Relaxed point defects in TiO2F4K3Tl (Cm)

Each is one defect in a periodic cell, named by the atoms that it adds and removes. Nearby atoms may have rearranged, and its site needn't be the most stable one. Unless it was free, the lattice is the bulk crystal's, which may come from another functional.

One interstitial H atom (F32HK24O16Ti8Tl8, charge +1), loosely relaxed in r2SCAN+rVV10:
89
Lattice="10.9745 0 0.0643 5.4872 -10.9479 0.0322 2.6732 0 -12.1524" pbc="T T T"
O 9.487 -9.577 -12.097
O 12.235 -9.571 -12.068
Ti 11.062 -8.154 -12.057
O 6.741 -6.852 -12.115
O 9.482 -6.849 -12.096
Ti 8.17 -5.568 -12.092
Ti 13.759 -5.466 -12.069
O 6.737 -4.114 -12.076
O 9.477 -4.118 -12.09
O 12.219 -4.113 -12.063
Ti 10.864 -2.882 -12.083
Ti 5.496 -2.746 -12.107
O 3.975 -1.384 -12.118
O 6.734 -1.372 -12.093
O 9.475 -1.381 -12.065
Ti 8.232 -0.022 -12.091
O 14.977 -9.592 -12.04
O 17.714 -9.587 -12.046
Ti 16.437 -8.268 -12.044
O 14.973 -6.852 -12.037
O 14.976 -4.109 -12.046
Ti 13.549 -0.195 -12.042
F 2.619 -0.016 -10.157
F 10.867 -8.212 -10.109
F 16.368 -8.229 -10.063
F 8.128 -5.502 -10.115
F 13.595 -5.492 -10.084
F 10.865 -2.752 -10.103
F 5.361 -2.738 -10.122
F 8.109 -0.005 -10.107
Tl 8.153 -8.243 -10.01
Tl 5.42 -5.479 -10.025
Tl 8.141 -2.756 -10.006
Tl 5.42 -0.021 -10.05
Tl 10.86 -0.038 -9.961
Tl 13.688 -8.218 -9.949
Tl 10.903 -5.479 -9.943
Tl 13.644 -2.796 -9.943
K 8.258 -10.918 -7.295
K 10.988 -8.186 -7.279
K 8.244 -5.443 -7.286
K 5.512 -2.703 -7.305
K 10.989 -2.703 -7.264
F 11.012 -10.915 -7.162
K 13.734 -10.918 -7.249
F 8.263 -8.177 -7.174
K 16.487 -8.175 -7.247
F 5.521 -5.433 -7.186
F 11.013 -5.439 -7.156
K 13.747 -5.448 -7.247
F 8.266 -2.702 -7.165
F 16.496 -10.914 -7.123
F 13.749 -8.178 -7.141
F 13.751 -2.709 -7.14
K 5.488 -5.432 -4.655
K 2.74 -2.72 -4.668
F 8.233 -10.932 -4.589
K 10.979 -10.923 -4.623
K 16.465 -10.92 -4.585
F 5.471 -8.179 -4.638
K 8.226 -8.192 -4.635
F 10.958 -8.19 -4.571
K 13.691 -8.189 -4.61
F 8.227 -5.46 -4.586
K 10.972 -5.448 -4.616
F 5.48 -2.709 -4.599
K 8.227 -2.712 -4.63
F 10.971 -2.711 -4.567
F 13.723 -10.923 -4.549
F 13.719 -5.461 -4.548
K 5.352 -8.112 -2.08
K 10.989 -8.226 -1.95
K 8.234 -5.504 -1.973
F 2.733 -2.757 -1.963
K 5.482 -2.76 -1.974
K 10.972 -2.77 -1.951
K 2.818 -0.087 -2.017
K 8.219 -0.035 -1.966
F 16.497 -10.886 -1.863
F 8.137 -8.278 -1.913
F 13.676 -8.224 -1.903
F 5.466 -5.467 -1.95
F 10.976 -5.478 -1.921
K 13.716 -5.474 -1.926
F 8.199 -2.767 -1.933
F 5.491 -0.012 -1.947
H 6.741 -9.51 -0.903
O 9.575 -6.825 0.043
O 9.535 -1.385 0.042

One interstitial H atom (F32HK24O16Ti8Tl8, charge -1), loosely relaxed in r2SCAN+rVV10:
89
Lattice="10.9745 0 0.0643 5.4872 -10.9479 0.0322 2.6732 0 -12.1524" pbc="T T T"
O 14.957 -9.612 -12.066
Ti 10.972 -8.23 -12.094
Ti 16.445 -8.22 -12.065
O 6.721 -6.871 -12.113
O 12.206 -6.87 -12.083
O 14.945 -6.883 -12.074
Ti 13.71 -5.46 -12.065
O 14.972 -4.15 -12.078
Ti 5.477 -2.733 -12.098
Ti 10.994 -2.737 -12.101
O 3.984 -1.403 -12.06
Ti 2.752 -0.012 -12.119
Ti 8.209 -0.012 -12.104
F 5.454 -2.84 -10.152
F 8.042 -10.889 -10.147
Tl 8.165 -8.196 -10.089
F 10.833 -8.176 -10.124
F 16.332 -8.247 -10.077
Tl 5.406 -5.506 -10.093
F 8.112 -5.477 -10.135
F 13.61 -5.548 -10.097
Tl 10.935 -5.449 -10.065
Tl 8.173 -2.743 -10.068
F 10.83 -2.74 -10.136
F 8.154 -0.047 -10.134
Tl 10.899 -0.017 -10.063
Tl 13.61 -8.254 -10.047
Tl 5.375 -0.027 -9.772
Tl 13.711 -2.685 -9.7
H 4.067 -1.346 -8.804
K 8.206 -10.886 -7.251
K 13.781 -10.906 -7.295
K 11.01 -8.157 -7.314
K 16.497 -8.175 -7.293
K 13.715 -5.491 -7.295
K 8.251 -5.44 -7.345
K 5.517 -2.725 -7.281
K 10.949 -2.722 -7.307
F 5.524 -5.447 -7.158
F 16.496 -10.909 -7.06
F 8.272 -8.158 -7.13
F 13.786 -8.174 -7.104
F 10.977 -5.452 -7.11
F 8.253 -2.7 -7.127
F 11.143 -10.804 -7.018
F 13.59 -2.862 -6.964
F 8.241 -10.921 -4.569
F 13.74 -10.925 -4.553
F 5.494 -8.194 -4.616
K 8.235 -8.173 -4.609
F 10.974 -8.168 -4.575
K 13.715 -8.195 -4.585
K 5.481 -5.451 -4.637
F 13.72 -5.474 -4.552
F 8.222 -5.445 -4.605
K 10.976 -5.435 -4.591
K 2.73 -2.72 -4.57
F 5.479 -2.713 -4.594
K 8.227 -2.704 -4.609
F 10.951 -2.71 -4.56
K 10.984 -10.914 -4.549
K 16.465 -10.929 -4.542
K 5.482 -8.236 -1.967
F 8.201 -8.224 -1.972
F 5.467 -5.497 -1.995
K 8.232 -5.501 -1.958
K 5.49 -2.756 -1.963
F 8.209 -2.753 -1.976
F 2.703 -2.741 -1.968
K 2.744 -0.018 -1.964
F 5.473 -0.022 -1.978
K 10.974 -8.221 -1.934
F 13.692 -8.229 -1.938
F 10.96 -5.497 -1.947
K 13.714 -5.495 -1.916
K 10.98 -2.757 -1.915
K 8.234 -0.02 -1.948
F 10.979 -0.039 -1.932
O 6.789 -9.598 0.036
O 9.551 -9.593 0.015
O 6.779 -6.87 0.035
Ti 5.551 -5.469 0.028
O 9.525 -4.152 0.017
O 4.053 -4.144 0.005
O 6.8 -4.131 0.041
O 4.067 -1.408 0.02
O 6.794 -1.397 0.035
O 9.543 -1.388 0.04
O 15.012 -9.605 0.082

One interstitial H atom (F32HK24O16Ti8Tl8, atomic moments summing to 0.7 μB), loosely relaxed in r2SCAN+rVV10:
89
Lattice="10.9745 0 0.0643 5.4872 -10.9479 0.0322 2.6732 0 -12.1524" pbc="T T T"
O 9.468 -9.613 -12.069
Ti 10.957 -8.209 -12.07
Ti 16.453 -8.216 -12.056
O 6.73 -6.877 -12.105
O 9.465 -6.88 -12.076
O 12.216 -6.878 -12.053
Ti 8.223 -5.474 -12.106
Ti 13.709 -5.477 -12.055
O 9.478 -4.139 -12.084
O 12.208 -4.144 -12.064
Ti 5.487 -2.763 -12.114
Ti 10.969 -2.745 -12.074
O 3.973 -1.402 -12.061
O 6.721 -1.401 -12.086
O 9.461 -1.405 -12.069
O 12.217 -1.403 -12.067
Ti 2.718 0.001 -12.124
Ti 8.218 -0.008 -12.091
O 12.193 -9.624 -12.047
O 14.949 -9.612 -12.047
O 14.948 -6.876 -12.042
O 14.961 -4.134 -12.046
F 8.011 -10.887 -10.137
F 10.848 -8.251 -10.084
F 16.349 -8.256 -10.071
F 8.103 -5.477 -10.124
F 13.602 -5.483 -10.072
F 5.459 -2.866 -10.15
F 10.881 -2.763 -10.089
Tl 5.384 -0.038 -10.1
F 8.079 -0.028 -10.104
Tl 8.158 -8.198 -10.027
Tl 13.645 -8.222 -10.002
Tl 5.414 -5.521 -10.037
Tl 10.906 -5.485 -10.013
Tl 8.183 -2.745 -10.021
Tl 13.693 -2.704 -9.986
Tl 10.871 -0.015 -10.011
H 4.134 -1.276 -9.125
K 8.243 -10.899 -7.289
K 13.745 -10.908 -7.278
K 11.002 -8.173 -7.295
K 16.487 -8.174 -7.264
K 8.255 -5.434 -7.314
K 13.738 -5.44 -7.279
K 5.511 -2.7 -7.319
K 10.997 -2.701 -7.294
F 5.527 -5.432 -7.16
F 11.054 -10.865 -7.123
F 16.502 -10.905 -7.089
F 8.267 -8.165 -7.134
F 13.764 -8.167 -7.109
F 11.006 -5.434 -7.121
F 8.266 -2.696 -7.14
F 13.71 -2.74 -7.074
F 8.232 -10.923 -4.58
K 10.973 -10.917 -4.6
F 13.719 -10.926 -4.552
K 16.458 -10.923 -4.563
F 5.487 -8.19 -4.605
K 8.229 -8.181 -4.608
F 10.972 -8.184 -4.565
K 13.714 -8.185 -4.584
F 13.717 -5.455 -4.555
K 5.485 -5.446 -4.635
F 8.229 -5.45 -4.588
K 10.972 -5.445 -4.595
K 2.738 -2.71 -4.627
F 5.484 -2.711 -4.602
K 8.228 -2.709 -4.614
F 10.967 -2.715 -4.567
K 5.489 -8.236 -1.967
F 5.486 -5.506 -1.966
K 5.493 -2.757 -1.967
F 2.711 -2.749 -1.97
K 2.739 -0.023 -1.973
F 8.211 -8.234 -1.929
K 10.967 -8.232 -1.926
F 13.681 -8.226 -1.915
K 8.238 -5.497 -1.949
F 10.956 -5.497 -1.915
K 13.718 -5.501 -1.924
F 8.212 -2.758 -1.935
K 10.974 -2.757 -1.926
F 5.46 -0.025 -1.948
K 8.225 -0.025 -1.95
F 10.965 -0.032 -1.92
O 4.058 -4.149 0.001
O 15.01 -9.614 0.078
